Relaxed point defects in ZnGaPS (R3m)

Each is one defect in a periodic cell, named by the atoms that it adds and removes. Nearby atoms may have rearranged, and its site needn't be the most stable one. Unless it was free, the lattice is the bulk crystal's, which may come from another functional.

P in place of one Zn atom (Ga12P13S12Zn11, charge +3), loosely relaxed in r2SCAN:
48
Lattice="-7.6687 2.2138 -6.2785 -1.9172 -7.7482 -6.2785 -9.5859 1.1069 6.2785" pbc="T T T"
P -9.577 -5.527 -10.336
Ga -9.602 -3.23 -9.497
S -9.573 -3.329 -7.164
S -13.465 -3.327 -7.115
S -5.769 -3.332 -7.097
S -3.633 -6.751 -7.006
S -7.664 0.226 -7.01
Zn -11.517 -4.419 -6.327
Zn -15.241 -4.529 -6.182
Zn -7.696 -4.441 -6.244
Zn -9.728 -1.166 -6.241
P -11.496 -4.402 -3.975
P -15.304 -4.42 -3.859
P -7.686 -4.436 -3.895
P -3.871 -4.423 -3.925
P -17.231 -1.084 -3.86
P -13.415 -1.104 -3.943
P -9.586 -1.136 -3.941
P -5.765 -1.14 -3.924
P -11.532 2.227 -3.938
Ga -13.354 -5.559 -3.288
Ga -9.621 -5.552 -3.298
Ga -5.775 -5.541 -3.17
Ga -15.301 -2.193 -3.157
Ga -11.513 -2.206 -3.192
Ga -7.687 -2.228 -3.168
Ga -3.839 -2.218 -3.187
Ga -5.682 1.049 -3.222
Ga -13.424 1.093 -3.194
Ga -9.664 1.064 -3.248
S -3.857 -2.227 -0.855
S -9.54 1.13 -0.91
S -5.746 1.124 -0.888
S -11.498 -2.201 -0.846
S -7.7 -2.245 -0.836
S -13.406 1.101 -0.849
S -9.753 -5.637 -0.709
P -11.494 -6.637 -0.004
Zn -5.79 -3.339 0.002
Zn -3.957 -0.095 0.041
Zn -11.459 0.027 -0.045
Zn -7.658 -0.015 -0.047
Zn -13.396 -3.192 0.056
Zn -9.623 -3.197 0.094
Zn -15.21 -0.049 0.056
P -11.521 -0.007 2.312
P -7.648 -0.003 2.304
Ga -9.578 -1.038 2.986

P in place of one Zn atom (Ga12P13S12Zn11, charge +1), loosely relaxed in r2SCAN:
48
Lattice="-7.6687 2.2138 -6.2785 -1.9172 -7.7482 -6.2785 -9.5859 1.1069 6.2785" pbc="T T T"
P -9.643 -5.567 -10.384
Ga -9.59 -3.299 -9.548
S -9.575 -3.388 -7.184
S -13.329 -3.318 -7.116
S -5.739 -3.311 -7.127
S -3.947 -6.711 -7.023
S -7.791 -0.063 -7.025
Zn -11.474 -4.471 -6.25
Zn -15.205 -4.416 -6.253
Zn -7.654 -4.426 -6.283
Zn -5.717 -1.126 -6.252
Zn -9.731 -1.237 -6.245
P -11.478 -4.454 -3.891
P -15.303 -4.424 -3.912
P -7.648 -4.414 -3.95
P -3.849 -4.427 -3.944
P -9.611 -1.159 -3.928
P -17.235 -1.084 -3.907
P -13.416 -1.105 -3.939
P -5.755 -1.121 -3.939
P -11.565 2.219 -3.925
Ga -9.668 1.062 -3.25
Ga -5.733 1.094 -3.273
Ga -13.399 -5.557 -3.171
Ga -5.752 -5.532 -3.176
Ga -15.318 -2.205 -3.188
Ga -11.528 -2.237 -3.161
Ga -7.669 -2.213 -3.176
Ga -3.838 -2.22 -3.185
Ga -13.456 1.095 -3.159
Ga -9.525 -5.501 -3.122
S -9.597 1.103 -0.885
S -5.806 1.143 -0.909
S -9.261 -5.346 -0.823
S -11.487 -2.229 -0.818
S -3.857 -2.224 -0.844
S -7.622 -2.131 -0.839
S -13.426 1.12 -0.815
Zn -13.415 -3.275 0.022
Zn -5.773 -3.33 -0.002
Zn -9.506 -3.209 0.032
Zn -4.015 -0.054 0.035
Zn -11.508 -0.006 -0.006
Zn -7.694 0.048 0.029
P -11.513 -0.007 2.349
P -7.681 0.034 2.388
Ga -9.595 -1.081 3.105
P -9.642 1.071 6.124

P in place of one Zn atom (Ga12P13S12Zn11, charge +2, atomic moments summing to 0.7 μB), loosely relaxed in r2SCAN:
48
Lattice="-7.6687 2.2138 -6.2785 -1.9172 -7.7482 -6.2785 -9.5859 1.1069 6.2785" pbc="T T T"
P -9.628 -5.558 -10.32
Ga -9.595 -3.262 -9.512
S -9.577 -3.353 -7.166
S -13.392 -3.319 -7.12
S -5.742 -3.318 -7.11
S -3.78 -6.759 -7.013
S -7.741 0.102 -7.01
Zn -11.501 -4.446 -6.284
Zn -7.667 -4.424 -6.273
Zn -9.723 -1.182 -6.253
Zn -15.242 -4.451 -6.239
P -15.307 -4.418 -3.896
P -11.482 -4.437 -3.932
P -7.66 -4.422 -3.937
P -3.861 -4.43 -3.932
P -9.604 -1.151 -3.939
P -17.234 -1.084 -3.886
P -13.416 -1.105 -3.942
P -5.763 -1.127 -3.93
P -11.547 2.217 -3.938
Ga -13.378 -5.561 -3.241
Ga -9.559 -5.518 -3.191
Ga -5.766 -5.542 -3.176
Ga -15.311 -2.197 -3.172
Ga -11.524 -2.229 -3.183
Ga -7.68 -2.222 -3.174
Ga -3.842 -2.221 -3.191
Ga -9.68 1.049 -3.227
Ga -13.442 1.094 -3.182
Ga -5.703 1.072 -3.236
S -3.863 -2.226 -0.855
S -9.58 1.11 -0.885
S -5.779 1.133 -0.889
S -9.427 -5.443 -0.821
S -11.49 -2.223 -0.838
S -7.661 -2.19 -0.84
S -13.417 1.117 -0.837
Zn -5.781 -3.333 0.001
Zn -13.393 -3.249 0.039
Zn -3.971 -0.071 0.026
Zn -15.255 -0.02 0.041
Zn -11.5 -0.003 -0.027
Zn -7.685 0.009 -0.002
P -0.051 -0.031 -0.017
Zn -9.561 -3.229 0.051
P -11.523 -0.01 2.326
P -7.666 0.022 2.349
Ga -9.59 -1.053 3.043

P in place of one Ga atom (Ga11P13S12Zn12, charge +1, atomic moments summing to 0.6 μB), relaxed in r2SCAN:
48
Lattice="-7.6687 2.2138 -6.2785 -1.9172 -7.7482 -6.2785 -9.5859 1.1069 6.2785" pbc="T T T"
Zn -9.575 -5.534 -12.502
P -9.554 -5.52 -10.181
Ga -9.594 -3.291 -9.475
S -3.808 -6.655 -7.103
S -13.434 -3.333 -7.108
S -9.586 -3.302 -7.127
S -5.759 -3.324 -7.11
S -7.67 0.022 -7.098
Zn -7.686 -4.446 -6.363
Zn -11.49 -4.438 -6.348
Zn -3.85 -4.44 -6.284
Zn -13.423 -1.115 -6.281
Zn -9.592 -1.097 -6.279
Zn -5.766 -1.114 -6.283
Zn -15.335 -4.446 -6.225
P -11.411 -4.47 -3.982
P -7.751 -4.481 -3.992
P -15.284 -4.443 -3.9
P -3.878 -4.433 -3.945
P -17.242 -1.059 -3.906
P -13.435 -1.117 -3.938
P -9.584 -1.089 -3.938
P -5.771 -1.146 -3.945
P -11.486 2.202 -3.945
P -9.572 -5.531 -3.288
Ga -13.374 -5.574 -3.155
Ga -5.773 -5.571 -3.169
Ga -15.351 -2.221 -3.175
Ga -11.477 -2.192 -3.164
Ga -7.705 -2.22 -3.175
Ga -3.845 -2.226 -3.186
Ga -13.389 1.117 -3.165
Ga -9.556 1.124 -3.181
Ga -5.725 1.079 -3.198
S -5.729 1.086 -0.851
S -11.503 -2.23 -0.831
S -7.677 -2.226 -0.836
S -3.838 -2.224 -0.842
S -13.425 1.106 -0.831
S -9.597 1.097 -0.842
S -9.57 -5.529 -0.67
Zn -7.666 0.008 -0.076
Zn -9.592 -3.311 0.046
Zn -11.514 -0.015 -0.007
Zn -3.82 -0.019 -0.009
P -11.512 -0.012 2.334
P -7.662 0.095 2.29
Ga -9.593 -1.058 3.13

Zn in place of one S atom (Ga12P12S11Zn13, charge +4), relaxed in r2SCAN:
48
Lattice="-7.6687 2.2138 -6.2785 -1.9172 -7.7482 -6.2785 -9.5859 1.1069 6.2785" pbc="T T T"
P -9.576 -5.53 -10.197
Ga -9.7 -3.258 -9.391
S -3.876 -6.618 -7.16
S -7.669 -0.055 -7.165
S -13.392 -3.286 -7.147
S -9.568 -3.335 -7.105
S -5.726 -3.307 -7.105
Zn -11.491 -4.425 -6.331
Zn -7.63 -4.409 -6.307
Zn -3.831 -4.422 -6.273
Zn -9.627 -1.136 -6.313
Zn -14.87 -4.68 -6.166
Zn -8.148 1.929 -6.174
Zn -17.262 -3.323 -4.752
P -11.524 -4.395 -3.973
P -7.639 -4.41 -3.955
P -3.874 -4.415 -3.958
P -13.383 -1.083 -3.969
P -9.575 -1.114 -3.98
P -5.761 -1.146 -3.958
P -11.503 2.228 -3.983
P -15.344 -4.425 -3.898
P -17.255 -1.115 -3.895
Ga -9.578 -5.53 -3.651
Ga -13.313 -5.621 -3.194
Ga -5.755 -5.555 -3.214
Ga -11.478 -2.185 -3.219
Ga -7.69 -2.207 -3.213
Ga -3.858 -2.227 -3.181
Ga -9.702 1.041 -3.172
Ga -13.383 1.118 -3.221
Ga -15.22 -2.147 -3.109
Ga -5.752 0.978 -3.114
S -11.522 -2.215 -0.876
S -7.629 -2.213 -0.869
S -3.823 -2.209 -0.867
S -13.432 1.094 -0.878
S -9.576 1.108 -0.866
S -5.753 1.126 -0.829
Zn -11.508 0 -0.066
Zn -7.654 -0.001 -0.054
Zn -5.719 -3.3 -0.009
Zn -15.328 -0.003 0.006
Zn -3.879 -0.022 -0.037
Zn -9.575 -2.792 0.114
P -11.545 -0.022 2.275
P -7.651 -0.032 2.303
Ga -9.608 -0.969 3.079

Zn in place of one S atom (Ga12P12S11Zn13, charge -2), loosely relaxed in r2SCAN:
48
Lattice="-7.6687 2.2138 -6.2785 -1.9172 -7.7482 -6.2785 -9.5859 1.1069 6.2785" pbc="T T T"
P -9.562 -5.524 -9.98
Ga -9.566 -3.273 -9.363
S -5.752 -3.321 -7.181
S -13.574 -3.361 -7.132
S -3.696 -6.672 -7.004
S -9.622 -3.258 -7.035
S -7.643 0.101 -7.012
Zn -7.659 -4.419 -6.383
Zn -11.64 -4.362 -6.287
Zn -3.862 -4.439 -6.269
Zn -5.778 -1.13 -6.269
Zn -15.749 -4.735 -6.164
Zn -9.552 -1.035 -6.218
Zn -18.759 -4.245 -5.951
P -7.587 -4.381 -4.092
P -11.475 -4.418 -3.978
P -13.417 -1.106 -3.992
P -15.278 -4.481 -3.857
P -3.817 -4.426 -3.91
P -9.575 -1.096 -3.878
P -5.738 -1.093 -3.91
P -17.268 -1.031 -3.851
P -11.483 2.21 -3.887
Ga -9.457 -5.47 -3.259
Ga -15.337 -2.215 -3.256
Ga -5.767 -5.514 -3.176
Ga -11.515 -2.224 -3.193
Ga -7.651 -2.241 -3.17
Ga -3.819 -2.206 -3.164
Ga -13.433 1.1 -3.196
Ga -13.335 -5.511 -3.079
Ga -9.588 1.104 -3.096
Ga -5.696 1.098 -3.08
Zn -9.457 -5.427 -0.99
S -7.767 -2.307 -0.847
S -3.838 -2.219 -0.814
S -11.624 -2.099 -0.842
S -13.39 0.954 -0.843
S -5.7 1.046 -0.752
S -9.589 1.115 -0.764
Zn -5.819 -3.364 -0.049
Zn -7.681 -0.129 -0.019
Zn -3.73 -0.003 0.049
Zn -10.037 -3.478 0.119
Zn -11.48 0.022 0.094
P -7.645 0.014 2.291
P -11.474 0.018 2.429
Ga -9.523 -1.048 3.193

Zn in place of one S atom (Ga12P12S11Zn13, charge -4), loosely relaxed in r2SCAN:
48
Lattice="-7.6687 2.2138 -6.2785 -1.9172 -7.7482 -6.2785 -9.5859 1.1069 6.2785" pbc="T T T"
P -9.643 -5.568 -10.291
Ga -9.528 -3.336 -9.554
S -9.567 -3.366 -7.156
S -13.263 -3.3 -7.153
S -5.761 -3.327 -7.153
S -3.958 -6.652 -7.058
S -7.731 -0.101 -7.064
Zn -15.33 -4.357 -6.635
Zn -7.66 -4.416 -6.177
Zn -9.618 -1.183 -6.243
Zn -11.478 -4.456 -6.148
Zn -17.276 -3.324 -5.869
P -15.271 -4.444 -4.038
P -3.813 -4.416 -3.963
P -13.403 -1.098 -3.965
P -5.732 -1.093 -3.962
P -17.231 -1.049 -4.041
P -9.6 -1.134 -3.9
P -11.531 2.212 -3.895
P -11.357 -4.537 -3.826
P -7.788 -4.495 -3.842
Ga -15.343 -2.222 -3.281
Ga -5.735 1.165 -3.274
Ga -13.389 -5.469 -3.164
Ga -5.778 -5.477 -3.236
Ga -11.524 -2.305 -3.213
Ga -7.631 -2.264 -3.234
Ga -3.813 -2.201 -3.205
Ga -13.507 1.132 -3.212
Ga -9.592 1.1 -3.127
Ga -9.588 -5.543 -1.996
S -11.547 -2.164 -0.854
S -7.577 -2.084 -0.872
S -13.399 1.048 -0.853
S -5.777 1.151 -0.878
S -3.824 -2.212 -0.835
S -9.632 1.079 -0.766
Zn -9.525 -3.342 -0.362
Zn -13.414 -3.322 -0.019
Zn -5.775 -3.332 -0.016
Zn -15.332 0.001 -0.019
Zn -3.924 0.002 0.043
Zn -11.542 -0.019 0.059
Zn -7.674 0.04 0.128
P -11.481 0.008 2.394
P -7.688 0.175 2.448
Ga -9.508 -1.12 3.109
Zn -9.599 1.098 5.988

Zn in place of one S atom (Ga12P12S11Zn13, charge +1, atomic moments summing to 0.5 μB), relaxed in r2SCAN:
48
Lattice="-7.6687 2.2138 -6.2785 -1.9172 -7.7482 -6.2785 -9.5859 1.1069 6.2785" pbc="T T T"
P -9.587 -5.512 -10.162
Ga -9.589 -3.291 -9.439
S -3.881 -6.596 -7.144
S -13.374 -3.328 -7.136
S -9.573 -3.306 -7.098
S -5.764 -3.322 -7.137
S -7.663 0.052 -7.103
Zn -15.092 -4.583 -6.269
Zn -7.668 -4.442 -6.298
Zn -3.849 -4.39 -6.266
Zn -9.595 -1.101 -6.271
Zn -5.765 -1.118 -6.281
Zn -11.447 -4.446 -6.24
Zn -7.981 2.125 -6.148
P -15.356 -4.415 -3.967
P -7.651 -4.448 -3.951
P -13.4 -1.139 -3.957
P -11.438 -4.46 -3.886
P -3.823 -4.423 -3.939
P -9.578 -1.108 -3.935
P -5.758 -1.123 -3.95
P -11.495 2.203 -3.947
P -17.26 -1.066 -3.847
Ga -9.499 -5.662 -3.238
Ga -13.401 -5.526 -3.226
Ga -5.729 -5.545 -3.221
Ga -15.327 -2.197 -3.204
Ga -11.48 -2.229 -3.193
Ga -7.675 -2.235 -3.203
Ga -3.84 -2.214 -3.192
Ga -13.402 1.074 -3.231
Ga -9.597 1.097 -3.172
Ga -5.751 1.082 -3.217
S -7.692 -2.257 -0.854
S -13.429 1.07 -0.878
S -5.744 1.104 -0.87
Zn -9.624 -5.405 -0.754
S -11.539 -2.166 -0.845
S -3.836 -2.217 -0.846
S -9.584 1.108 -0.828
Zn -7.661 -0.025 -0.069
Zn -5.76 -3.328 -0.006
Zn -11.507 0.013 0.012
Zn -3.867 -0.012 -0.004
Zn -9.662 -3.1 0.142
P -7.653 -0.075 2.265
P -11.512 0.006 2.345
Ga -9.584 -1.061 3.107

Zn in place of one S atom (Ga12P12S11Zn13, charge +3, atomic moments summing to 0.5 μB), relaxed in r2SCAN:
48
Lattice="-7.6687 2.2138 -6.2785 -1.9172 -7.7482 -6.2785 -9.5859 1.1069 6.2785" pbc="T T T"
P -9.559 -5.516 -10.182
Ga -9.656 -3.284 -9.398
S -3.851 -6.621 -7.152
S -7.658 -0.029 -7.151
S -13.41 -3.297 -7.129
S -9.575 -3.323 -7.093
S -5.749 -3.32 -7.091
Zn -11.497 -4.427 -6.31
Zn -7.661 -4.426 -6.28
Zn -3.838 -4.426 -6.266
Zn -13.395 -1.092 -6.274
Zn -9.605 -1.116 -6.293
Zn -5.749 -1.115 -6.263
Zn -15.022 -4.606 -6.198
Zn -7.973 2.034 -6.218
Zn -17.262 -3.322 -5.266
P -11.528 -4.398 -3.952
P -9.577 -1.103 -3.959
P -11.498 2.221 -3.961
P -15.366 -4.415 -3.887
P -7.647 -4.414 -3.923
P -3.852 -4.421 -3.942
P -17.257 -1.142 -3.886
P -13.404 -1.096 -3.947
P -5.758 -1.122 -3.939
Ga -9.59 -5.537 -3.581
Ga -13.366 -5.591 -3.208
Ga -5.745 -5.552 -3.203
Ga -11.484 -2.184 -3.206
Ga -7.683 -2.199 -3.198
Ga -3.85 -2.222 -3.181
Ga -13.387 1.111 -3.205
Ga -9.641 1.078 -3.186
Ga -15.268 -2.177 -3.116
Ga -5.756 1.032 -3.12
S -11.522 -2.212 -0.861
S -3.821 -2.213 -0.854
S -13.431 1.094 -0.861
S -9.575 1.112 -0.856
S -7.647 -2.219 -0.847
S -5.741 1.112 -0.815
Zn -11.499 0.007 -0.04
Zn -7.66 0.002 -0.034
Zn -3.846 -0.023 -0.015
Zn -9.588 -2.96 0.08
P -11.529 -0.018 2.296
P -7.657 -0.036 2.323
Ga -9.605 -1.037 3.07

Zn in place of one S atom (Ga12P12S11Zn13, charge -1, atomic moments summing to 0.6 μB), relaxed in r2SCAN:
48
Lattice="-7.6687 2.2138 -6.2785 -1.9172 -7.7482 -6.2785 -9.5859 1.1069 6.2785" pbc="T T T"
P -9.567 -5.564 -10.063
Ga -9.578 -3.302 -9.456
S -5.709 -3.389 -7.149
S -13.664 -3.323 -7.119
S -9.641 -3.331 -7.105
S -7.661 -0.134 -7.069
S -3.572 -6.73 -7.03
Zn -3.788 -4.505 -6.263
Zn -11.698 -4.354 -6.335
Zn -7.667 -4.401 -6.326
Zn -5.724 -1.225 -6.26
Zn -9.618 -1.14 -6.24
Zn -15.941 -4.767 -6.044
P -11.542 -4.373 -4.016
P -7.649 -4.367 -4.014
P -13.43 -1.079 -3.965
P -3.844 -4.434 -3.916
P -17.251 -1.07 -3.92
P -9.597 -1.09 -3.9
P -5.727 -1.088 -3.909
P -11.489 2.227 -3.883
P -15.306 -4.478 -3.812
Ga -5.796 -5.502 -3.157
Ga -9.587 -5.392 -3.225
Ga -15.331 -2.214 -3.226
Ga -11.527 -2.195 -3.18
Ga -7.657 -2.189 -3.189
Ga -3.817 -2.219 -3.165
Ga -13.443 1.131 -3.196
Ga -13.346 -5.532 -3.092
Ga -9.595 1.11 -3.108
Ga -5.72 1.099 -3.039
Zn -9.621 -5.305 -0.878
S -3.829 -2.214 -0.814
S -11.551 -2.126 -0.83
S -7.65 -2.112 -0.843
S -13.424 1.013 -0.836
S -9.598 1.13 -0.769
S -5.659 1.086 -0.723
Zn -5.797 -3.344 -0.025
Zn -9.609 -3.114 0.002
Zn -11.507 0.034 0.068
Zn -7.647 0.048 0.057
Zn -3.671 0.002 0.058
Zn -16.743 3 0.248
P -11.482 0.007 2.404
P -7.672 0.072 2.377
Ga -9.546 -1.087 3.137

Zn in place of one S atom (Ga12P12S11Zn13, charge -3, atomic moments summing to 0.6 μB), loosely relaxed in r2SCAN:
48
Lattice="-7.6687 2.2138 -6.2785 -1.9172 -7.7482 -6.2785 -9.5859 1.1069 6.2785" pbc="T T T"
Zn -9.591 -5.54 -12.41
P -9.634 -5.562 -10.089
Ga -9.539 -3.307 -9.476
S -5.727 -3.311 -7.172
S -13.378 -3.331 -7.125
S -9.585 -3.335 -7.105
S -3.89 -6.671 -7.016
S -7.719 -0.033 -7.017
Zn -15.402 -4.492 -6.358
Zn -7.626 -4.4 -6.317
Zn -3.83 -4.443 -6.274
Zn -5.763 -1.104 -6.277
Zn -11.527 -4.432 -6.221
Zn -9.598 -1.142 -6.224
P -7.608 -4.399 -4.008
P -13.401 -1.101 -3.967
P -15.27 -4.454 -3.942
P -11.448 -4.457 -3.909
P -3.805 -4.418 -3.93
P -9.593 -1.117 -3.88
P -5.729 -1.087 -3.933
P -17.243 -1.036 -3.938
P -11.514 2.209 -3.884
Ga -15.334 -2.213 -3.268
Ga -5.736 -5.507 -3.184
Ga -11.519 -2.257 -3.165
Ga -7.636 -2.221 -3.191
Ga -3.821 -2.206 -3.165
Ga -13.463 1.108 -3.168
Ga -5.717 1.141 -3.199
Ga -13.378 -5.503 -3.102
Ga -9.61 1.092 -3.078
Ga -9.428 -5.455 -2.898
S -7.656 -2.167 -0.854
S -3.837 -2.222 -0.806
S -11.567 -2.147 -0.821
S -13.401 1.021 -0.824
S -5.76 1.118 -0.827
S -9.632 1.076 -0.738
Zn -9.645 -5.552 -0.609
Zn -9.668 -3.325 -0.072
Zn -5.797 -3.343 -0.02
Zn -3.876 0.001 0.049
Zn -11.547 -0.019 0.095
Zn -7.676 -0.02 0.055
P -11.487 0.009 2.427
P -7.665 0.054 2.365
Ga -9.538 -1.086 3.176

Zn in place of one P atom (Ga12P11S12Zn13, charge +1), relaxed in r2SCAN:
48
Lattice="-7.6687 2.2138 -6.2785 -1.9172 -7.7482 -6.2785 -9.5859 1.1069 6.2785" pbc="T T T"
Zn -9.513 -5.49 -10.086
Ga -9.746 -3.231 -9.498
S -13.42 -3.308 -7.078
S -9.59 -3.302 -7.107
S -5.769 -3.324 -7.112
S -7.646 -0.021 -7.051
S -3.835 -6.613 -7.049
Zn -7.687 -4.44 -6.278
Zn -15.303 -4.448 -6.222
Zn -11.487 -4.37 -6.234
Zn -3.854 -4.371 -6.239
Zn -13.408 -1.105 -6.233
Zn -9.6 -1.117 -6.231
Zn -5.706 -1.145 -6.237
P -15.365 -4.445 -3.897
P -11.503 -4.397 -3.892
P -7.69 -4.438 -3.926
P -3.915 -4.326 -3.917
P -5.704 -1.227 -3.914
P -17.288 -1.118 -3.9
P -13.427 -1.109 -3.897
P -9.549 -1.123 -3.89
P -11.5 2.253 -3.89
Ga -13.433 -5.506 -3.161
Ga -9.59 -5.536 -3.186
Ga -15.372 -2.228 -3.167
Ga -5.756 0.926 -3.223
Ga -5.767 -5.485 -3.136
Ga -11.517 -2.202 -3.128
Ga -7.635 -2.25 -3.132
Ga -3.796 -2.193 -3.112
Ga -13.422 1.091 -3.129
Ga -9.788 0.989 -3.03
S -9.545 -5.509 -0.797
S -11.501 -2.187 -0.791
S -7.654 -2.22 -0.796
S -3.815 -2.202 -0.779
S -13.392 1.102 -0.793
S -9.546 1.132 -0.765
S -5.735 1.09 -0.833
Zn -7.61 -0.016 0.045
Zn -3.847 -0.005 0.046
Zn -9.59 -3.274 0.054
Zn -11.5 0.004 0.085
P -11.475 0.017 2.419
P -7.646 -0.012 2.385
Ga -9.569 -1.131 3.116
Zn -9.558 1.116 5.872

Zn in place of one P atom (Ga12P11S12Zn13, charge +3), relaxed in r2SCAN:
48
Lattice="-7.6687 2.2138 -6.2785 -1.9172 -7.7482 -6.2785 -9.5859 1.1069 6.2785" pbc="T T T"
Zn -9.584 -5.522 -10.343
Ga -9.581 -2.91 -9.311
S -3.876 -6.614 -7.12
S -13.439 -3.32 -7.105
S -9.577 -3.344 -7.097
S -5.733 -3.302 -7.089
S -7.676 -0.045 -7.122
Zn -15.34 -4.449 -6.301
Zn -11.549 -4.419 -6.281
Zn -7.624 -4.4 -6.262
Zn -13.436 -1.12 -6.271
Zn -9.635 -1.085 -6.279
P -15.329 -4.365 -3.954
P -11.499 -4.417 -3.953
P -3.867 -4.423 -3.952
P -17.196 -1.137 -3.962
P -9.564 -1.148 -3.951
P -5.762 -1.14 -3.953
P -11.528 2.254 -3.954
P -7.662 -4.424 -3.935
P -13.406 -1.101 -3.941
Ga -13.411 -5.54 -3.223
Ga -9.584 -5.535 -3.236
Ga -11.526 -2.226 -3.172
Ga -3.826 -2.212 -3.185
Ga -13.441 1.089 -3.174
Ga -5.769 -5.515 -3.14
Ga -15.29 -2.186 -3.119
Ga -7.661 -2.238 -3.142
Ga -9.875 0.941 -3.085
Ga -5.385 0.898 -3.029
S -3.855 -2.22 -0.85
S -9.577 -5.534 -0.85
S -11.486 -2.2 -0.838
S -7.672 -2.235 -0.83
S -13.401 1.115 -0.84
S -9.563 1.117 -0.838
S -5.774 1.128 -0.821
Zn -13.387 -3.282 -0.009
Zn -9.601 -3.315 -0.032
Zn -7.681 -0.054 -0.002
Zn -15.295 0.022 -0.01
Zn -11.509 -0.001 0.002
Zn -3.843 -0.04 -0.004
P -11.503 -0.005 2.336
P -7.656 -0.004 2.326
Ga -9.583 -1.103 3.054
Zn -9.606 1.097 5.731

Zn in place of one P atom (Ga12P11S12Zn13, charge +5), loosely relaxed in r2SCAN:
48
Lattice="-7.6687 2.2138 -6.2785 -1.9172 -7.7482 -6.2785 -9.5859 1.1069 6.2785" pbc="T T T"
Ga -9.575 -2.747 -9.383
Zn -9.586 -5.542 -7.508
S -3.872 -6.621 -7.158
S -7.676 -0.04 -7.152
S -13.494 -3.287 -7.142
S -9.575 -3.318 -7.147
S -5.658 -3.27 -7.145
Zn -15.37 -4.449 -6.332
Zn -13.439 -1.118 -6.276
Zn -11.726 -4.308 -6.19
Zn -7.435 -4.291 -6.198
Zn -9.63 -0.869 -6.231
P -15.304 -4.359 -4.003
P -3.889 -4.43 -4.013
P -9.571 -1.188 -3.956
P -5.78 -1.151 -4.017
P -17.177 -1.11 -4.002
P -13.414 -1.099 -3.969
P -11.567 2.268 -3.957
P -11.49 -4.435 -3.93
P -7.656 -4.418 -3.934
Ga -13.416 -5.528 -3.251
Ga -9.563 -5.519 -3.227
Ga -5.762 -5.506 -3.154
Ga -15.29 -2.186 -3.166
Ga -11.553 -2.236 -3.207
Ga -7.647 -2.234 -3.153
Ga -3.833 -2.213 -3.241
Ga -13.466 1.079 -3.202
Ga -10.075 0.827 -3.087
Ga -5.25 0.829 -3.108
S -9.575 -5.524 -0.873
S -7.677 -2.295 -0.863
S -11.474 -2.204 -0.878
S -3.875 -2.233 -0.893
S -13.401 1.13 -0.872
S -9.584 1.104 -0.853
S -5.736 1.108 -0.869
Zn -13.351 -3.307 -0.064
Zn -9.627 -3.33 -0.054
Zn -15.295 0.047 -0.07
Zn -3.651 -0.146 0.046
Zn -7.672 -0.26 0.094
Zn -11.73 -0.13 0.081
P -11.506 -0.002 2.352
P -7.67 0.017 2.353
Ga -9.579 -1.104 3.033
Zn -9.593 1.106 5.62

Zn in place of one P atom (Ga12P11S12Zn13, charge -1), loosely relaxed in r2SCAN:
48
Lattice="-7.6687 2.2138 -6.2785 -1.9172 -7.7482 -6.2785 -9.5859 1.1069 6.2785" pbc="T T T"
Zn -9.583 -5.533 -10.261
Ga -9.769 -3.314 -9.569
S -3.806 -6.636 -7.081
S -13.416 -3.316 -7.096
S -9.606 -3.278 -7.122
S -5.774 -3.33 -7.138
S -7.651 0.027 -7.082
Zn -7.706 -4.445 -6.332
Zn -3.869 -4.425 -6.265
Zn -5.765 -1.133 -6.267
Zn -15.328 -4.431 -6.242
Zn -11.483 -4.372 -6.22
Zn -13.424 -1.112 -6.241
Zn -9.558 -1.086 -6.188
P -7.681 -4.435 -3.986
P -15.377 -4.469 -3.91
P -11.517 -4.388 -3.888
P -3.932 -4.342 -3.932
P -5.729 -1.232 -3.934
P -17.311 -1.121 -3.915
P -13.442 -1.118 -3.903
P -9.578 -1.031 -3.838
P -11.433 2.184 -3.842
Ga -5.835 0.946 -3.289
Ga -9.582 -5.531 -3.246
Ga -5.786 -5.537 -3.182
Ga -15.389 -2.242 -3.199
Ga -7.69 -2.241 -3.183
Ga -13.44 -5.511 -3.143
Ga -11.496 -2.181 -3.145
Ga -3.831 -2.208 -3.095
Ga -13.387 1.1 -3.146
Ga -9.455 1.185 -2.855
S -9.477 -5.469 -0.918
S -11.518 -2.201 -0.791
S -7.658 -2.213 -0.819
S -3.827 -2.214 -0.766
S -13.417 1.095 -0.793
S -5.722 1.068 -0.842
S -9.621 1.084 -0.564
Zn -11.323 -6.534 -0.037
Zn -9.586 -3.302 0.03
Zn -11.57 -0.033 0.129
Zn -7.606 -0.014 0.06
Zn -3.8 0.009 0.086
P -11.51 -0.005 2.448
P -7.641 -0.029 2.392
Ga -9.575 -1.137 3.133

Zn in place of one P atom (Ga12P11S12Zn13, charge -3), loosely relaxed in r2SCAN:
48
Lattice="-7.6687 2.2138 -6.2785 -1.9172 -7.7482 -6.2785 -9.5859 1.1069 6.2785" pbc="T T T"
Zn -9.678 -5.593 -10.299
Ga -9.489 -3.492 -9.462
S -3.873 -6.641 -7.158
S -7.684 -0.038 -7.156
S -13.397 -3.32 -7.082
S -5.732 -3.313 -7.097
S -9.573 -3.277 -7.011
Zn -19.149 -4.418 -6.275
Zn -3.844 -4.483 -6.198
Zn -15.346 -4.41 -6.249
Zn -11.472 -4.437 -6.245
Zn -7.668 -4.415 -6.244
Zn -13.41 -1.102 -6.238
Zn -9.584 -1.087 -6.178
Zn -5.799 -1.096 -6.198
P -11.496 -4.463 -3.907
P -3.758 -4.462 -3.866
P -15.299 -4.414 -3.929
P -7.587 -4.38 -3.911
P -17.226 -1.08 -3.93
P -13.407 -1.097 -3.897
P -5.745 -1.019 -3.867
P -9.643 -1.125 -3.841
P -11.55 2.178 -3.846
Ga -5.688 -5.552 -3.18
Ga -13.437 -5.544 -3.193
Ga -9.511 -5.492 -3.215
Ga -11.513 -2.264 -3.16
Ga -3.925 -2.263 -3.189
Ga -15.324 -2.205 -3.195
Ga -7.653 -2.148 -3.183
Ga -13.467 1.126 -3.16
Ga -5.847 1.277 -3.175
Ga -9.557 1.129 -3.106
S -9.532 -5.506 -0.903
S -11.517 -2.233 -0.801
S -7.658 -2.191 -0.803
S -3.836 -2.216 -0.797
S -13.445 1.106 -0.801
S -9.653 1.07 -0.701
S -5.707 1.108 -0.726
Zn -9.578 -3.338 0.027
Zn -7.66 0.037 0.033
Zn -11.554 -0.026 0.086
Zn -3.819 -0.008 0.095
P -11.56 -0.033 2.407
P -7.696 0.025 2.371
Ga -9.603 -1.115 3.087
